Relaxed point defects in PtGe2 (Pnnm)

Each is one defect in a periodic cell, named by the atoms that it adds and removes. Nearby atoms may have rearranged, and its site needn't be the most stable one. Unless it was free, the lattice is the bulk crystal's, which may come from another functional.

One interstitial H atom (Ge8HPt4), relaxed in r2SCAN with the lattice free:
13
Lattice="0 -0.0001 6.173 0.0275 5.7028 -9.2593 -6.2937 -0.0302 9.2595" pbc="T T T"
Ge -2.3 4.688 -2.91
Ge -2.3 4.688 0.055
Pt -6.253 5.659 0.116
Ge -0.757 1.868 1.659
Pt -3.064 2.861 1.659
Ge -5.189 4.051 1.659
Pt -6.253 5.659 3.202
Ge -1.051 1.594 4.745
Pt -3.176 2.784 4.745
Ge -5.483 3.777 4.745
Ge -3.94 0.957 6.349
H -6.267 2.807 7.832
Ge -3.939 0.957 9.315
